Hexagonal Sc3Pd2Zn3Ga from first principles

This crystal was built from Sc3Pd2In4 (P-6; itself a constructed crystal) by replacing In by Ga, then replacing 75% of the Ga by Al in an ordered pattern, then replacing Al by Zn.

How was it computed?
Structure relaxed by r2SCAN in our DFT code. Relaxed separately: the hybrid HSE06 (our DFT code), PBEsol (VASP) and the machine-learned potential MACE-MPA-0.

Computing times, on virtual CPUs of a shared AMD EPYC server
Method | k-points | One run
r2SCAN (our DFT code) | 5×5×8 | 58 s on 1 CPU
r2SCAN (VASP) | 5×5×8 | not given
PBEsol (VASP) | 5×5×8 | not given
r2SCAN+SOC (our DFT code) | 5×5×8 | 1.8 min on 1 CPU
HSE06 (our DFT code) | 5×5×8 | 92 s on 6 CPUs
MACE-MPA-0 | n/a | under 1 s on 1 CPU
One run is the wall time to compute the 9-atom cell from scratch, at fixed geometry with those k-points, plus any analysis of its bands, orbitals and charges, which differs between methods.

The cell's proportions changed by 28% as it relaxed. HSE06 tends to make a metal's bands too wide and its moments too large, so a GGA is often nearer to measurement. The density of states is a broadened average over interpolated bands, and can be 20% or more from the value at the Fermi level itself.

Where are the atoms?
The crystal is hexagonal (P-6). Its primitive cell in extended XYZ format, in Å:
9
Lattice="7.247 0 0 -3.6235 6.2761 0 0 0 3.3942" pbc="T T T"
Sc -1.337 2.491 0
Sc -0.798 6.188 0
Sc 2.135 3.873 0
Pd 0 0 0
Pd 0 4.184 1.697
Ga 3.623 2.092 1.697
Zn 1.03 1.707 1.697
Zn 4.586 4.53 1.697
Zn 5.254 0.039 1.697

What is known of its stability?
At 0 K, MACE-MPA-0 finds it unstable, with imaginary vibration in a supercell of 36 atoms (down to 36i cm⁻¹).

What does the calculation predict?
Formation energy (eV/atom): r2SCAN gives −0.676, HSE06 gives −0.723, PBEsol gives −0.643, MACE-MPA-0 gives −0.644
Volume per atom (Å³): r2SCAN gives 17.15, HSE06 gives 17.46, PBEsol gives 16.77, MACE-MPA-0 gives 17.51
Bulk modulus (GPa): MACE-MPA-0 gives 84
Density of states at E_F (states/eV per atom): r2SCAN gives 0.56, HSE06 gives 0.44, PBEsol gives 0.62

It has no band gap in r2SCAN. It has none in HSE06 either. With 7×7×10 k-points in place of 5×5×8, r2SCAN gives a density of states at E_F of 0.62 states/eV per atom. TM in the program VASP has no result, as its relaxation didn't settle in 14 steps.